Relaxed surfaces of NiTc2O8 (P-3m1)

Miller indices refer to the conventional cell with roughly a = 5.7 Å, c = 5.9 Å. A slab's termination, or an adsorbate's site, needn't be the most stable one. Unless it was free, the lattice is the bulk crystal's, which may come from another functional.

A (0001) slab (2 Ni, 16 O and 4 Tc atoms, net moment 4 μB), relaxed in r2SCAN+rVV10:
22
Lattice="5.6377 0 0 -2.8188 4.8824 0 0 0 27.2144" pbc="T T F"
O 2.819 1.627 7.264
Tc 2.819 1.627 8.937
O 1.405 0.811 9.495
O 4.233 0.811 9.495
O 2.819 3.26 9.495
Ni 0 0 10.643
O 0 1.63 11.783
O -1.407 4.068 11.783
O 1.407 4.068 11.783
Tc 0 3.255 12.348
O 2.819 1.627 13.175
O 0 3.255 14.04
Tc 2.819 1.627 14.867
O 1.411 0.815 15.431
O 4.226 0.815 15.431
O 2.819 3.253 15.431
Ni 0 0 16.571
O 0 1.622 17.719
O -1.414 4.071 17.719
O 1.414 4.071 17.719
Tc 0 3.255 18.277
O 0 3.255 19.951

A (0001) slab (3 Ni, 24 O and 6 Tc atoms, net moment 6 μB), relaxed in r2SCAN+rVV10 with the first 13 atoms held:
33
Lattice="5.6377 0 0 -2.8188 4.8824 0 0 0 33.1602" pbc="T T F"
O 2.819 1.627 13.166
O 0 3.255 14.049
Tc 2.819 1.627 14.858
O 1.414 0.816 15.42
O 4.224 0.816 15.42
O 2.819 3.25 15.42
Ni 0 0 16.58
O 0 1.633 17.741
O -1.405 4.066 17.741
O 1.405 4.066 17.741
Tc 0 3.255 18.302
O 2.819 1.627 19.112
O 0 3.255 19.994
O 2.819 1.627 7.271
Tc 2.819 1.627 8.945
O 1.405 0.811 9.503
O 4.233 0.811 9.503
O 2.819 3.26 9.503
Ni 0 0 10.651
O 0 1.63 11.791
O -1.407 4.067 11.791
O 1.407 4.067 11.791
Tc 0 3.255 12.356
Tc 2.819 1.627 20.804
O 1.412 0.815 21.369
O 4.226 0.815 21.369
O 2.819 3.252 21.369
Ni 0 0 22.51
O 0 1.622 23.657
O -1.414 4.071 23.657
O 1.414 4.071 23.657
Tc 0 3.255 24.215
O 0 3.255 25.889
